Relaxed crystal structures

CuTiO3 (P-1), relaxed in r2SCAN+U:
{"group": "P-1", "cell": {"a": 5.25, "b": 5.929, "c": 5.625, "alpha": 50.11, "beta": 56, "gamma": 56.02}, "sites": [["Cu", "2i", 0.344, 0.352, 0.3552], ["Ti", "2i", 0.1552, 0.1475, 0.1451], ["O", "2i", 0.5836, 0.8875, 0.2343], ["O", "2i", 0.2514, 0.5442, 0.953], ["O", "2i", 1.0005, 0.1869, 0.5503]]}

CuMgTi2O6 (P-1), relaxed in r2SCAN+U:
{"group": "P-1", "cell": {"a": 5.069, "b": 4.985, "c": 9.732, "alpha": 73.79, "beta": 78.09, "gamma": 61.63}, "sites": [["Cu", "2i", 0.8155, 0.8281, 0.5241], ["Mg", "2i", 0.3216, 0.322, 0.0346], ["Ti", "2i", 0.9551, 0.9002, 0.2164], ["Ti", "2i", 0.5974, 0.546, 0.2787], ["O", "2i", 0.244, 0.5257, 0.3579], ["O", "2i", 0.8978, 0.1533, 0.3727], ["O", "2i", 0.637, 0.8132, 0.3663], ["O", "2i", 0.3246, 0.9041, 0.132], ["O", "2i", 0.6645, 0.2904, 0.1279], ["O", "2i", 0.9306, 0.6312, 0.1271]]}

CuMgTiNbO6 (R-3), relaxed in r2SCAN+U:
{"group": "R-3", "cell": {"a": 5.148, "c": 28.235}, "sites": [["Cu", "6c", 0, 0, 0.1826], ["Mg", "6c", 0, 0, 0.3214], ["Ti", "6c", 0, 0, 0.0731], ["Nb", "6c", 0, 0, 0.4268], ["O", "18f", 0.6886, 0.9813, 0.1205], ["O", "18f", 0.3168, 0.0224, 0.3756]]}

CrTiTaO6 (Cmm2), relaxed in r2SCAN+U:
{"group": "Cmm2", "cell": {"a": 6.569, "b": 6.486, "c": 9.068}, "sites": [["Ti", "2a", 0, 0, 0], ["Cr", "2a", 0, 0, 0.3251], ["Cr", "2a", 0, 0, 0.6586], ["Ti", "2b", 0, 0.5, 0.1602], ["Ta", "2b", 0, 0.5, 0.4867], ["Ta", "2b", 0, 0.5, 0.8273], ["O", "4d", 0.3044, 0, -0.0066], ["O", "4d", 0.3054, 0, 0.323], ["O", "4d", 0.3046, 0, 0.6601], ["O", "4e", 0, 0.1978, 0.1551], ["O", "4e", 0, 0.1963, 0.4924], ["O", "4e", 0, 0.1954, 0.8297]]}

CoTiTaO6 (Cmm2), relaxed in r2SCAN+U:
{"group": "Cmm2", "cell": {"a": 6.456, "b": 6.409, "c": 8.979}, "sites": [["Ti", "2a", 0, 0, 0], ["Co", "2a", 0, 0, 0.3265], ["Co", "2a", 0, 0, 0.6549], ["Ti", "2b", 0, 0.5, 0.1592], ["Ta", "2b", 0, 0.5, 0.4839], ["Ta", "2b", 0, 0.5, 0.8222], ["O", "4d", 0.3048, 0, -0.0071], ["O", "4d", 0.2992, 0, 0.3234], ["O", "4d", 0.2987, 0, 0.6576], ["O", "4e", 0, 0.1954, 0.1598], ["O", "4e", 0, 0.1905, 0.4913], ["O", "4e", 0, 0.1924, 0.8232]]}

CoTiSbO6 (Cmm2), relaxed in r2SCAN+U:
{"group": "Cmm2", "cell": {"a": 6.422, "b": 6.355, "c": 9.066}, "sites": [["Ti", "2a", 0, 0, 0], ["Co", "2a", 0, 0, 0.3244], ["Co", "2a", 0, 0, 0.6535], ["Ti", "2b", 0, 0.5, 0.1617], ["Sb", "2b", 0, 0.5, 0.4856], ["Sb", "2b", 0, 0.5, 0.8224], ["O", "4d", 0.3055, 0, -0.0092], ["O", "4d", 0.2989, 0, 0.3197], ["O", "4d", 0.2995, 0, 0.6546], ["O", "4e", 0, 0.1937, 0.1581], ["O", "4e", 0, 0.189, 0.4889], ["O", "4e", 0, 0.1913, 0.8214]]}

CrTiSbO6 (Cmm2), relaxed in r2SCAN+U:
{"group": "Cmm2", "cell": {"a": 6.548, "b": 6.433, "c": 9.143}, "sites": [["Ti", "2a", 0, 0, 0], ["Cr", "2a", 0, 0, 0.3233], ["Cr", "2a", 0, 0, 0.6579], ["Ti", "2b", 0, 0.5, 0.1616], ["Sb", "2b", 0, 0.5, 0.4884], ["Sb", "2b", 0, 0.5, 0.8274], ["O", "4d", 0.3045, 0, -0.0074], ["O", "4d", 0.305, 0, 0.3212], ["O", "4d", 0.305, 0, 0.6587], ["O", "4e", 0, 0.1965, 0.1536], ["O", "4e", 0, 0.1951, 0.4909], ["O", "4e", 0, 0.1947, 0.8279]]}

CrTiTaO6 (P42nm), relaxed in r2SCAN+U:
{"group": "P4_2nm", "cell": {"a": 4.631, "c": 9.005}, "sites": [["Cr", "2a", 0, 0, 0], ["Ti", "2a", 0, 0, 0.3313], ["Ta", "2a", 0, 0, 0.667], ["O", "4c", 0.1949, 0.1949, 0.1687], ["O", "4c", 0.1951, 0.1951, 0.4992], ["O", "4c", 0.1985, 0.1985, 0.8316]]}

CrTiTaO6 (Pc), relaxed in r2SCAN+U:
{"group": "Pc", "cell": {"a": 6.779, "b": 5.551, "c": 10.427, "beta": 103.51}, "sites": [["Cr", "2a", 0.1667, 0.147, 0.0833], ["Ta", "2a", 0.8361, 0.1628, 0.4213], ["Ti", "2a", 0.4907, 0.1572, 0.7348], ["Ti", "2a", -0.0054, 0.6677, 0.2517], ["Cr", "2a", 0.668, 0.6619, 0.5837], ["Ta", "2a", 0.3356, 0.6399, 0.9089], ["O", "2a", 0.1899, 0.3843, 0.2291], ["O", "2a", 0.8541, 0.3901, 0.5617], ["O", "2a", 0.5188, 0.3724, 0.894], ["O", "2a", 0.1382, 0.3802, 0.9317], ["O", "2a", 0.8165, 0.3756, 0.2703], ["O", "2a", 0.4761, 0.3925, 0.603], ["O", "2a", 0.1994, 0.8787, 0.2144], ["O", "2a", 0.8676, 0.8908, 0.5455], ["O", "2a", 0.536, 0.8784, 0.8825], ["O", "2a", 0.7948, 0.8787, 0.2812], ["O", "2a", 0.4661, 0.8939, 0.6199], ["O", "2a", 0.1339, 0.8796, 0.9497]]}
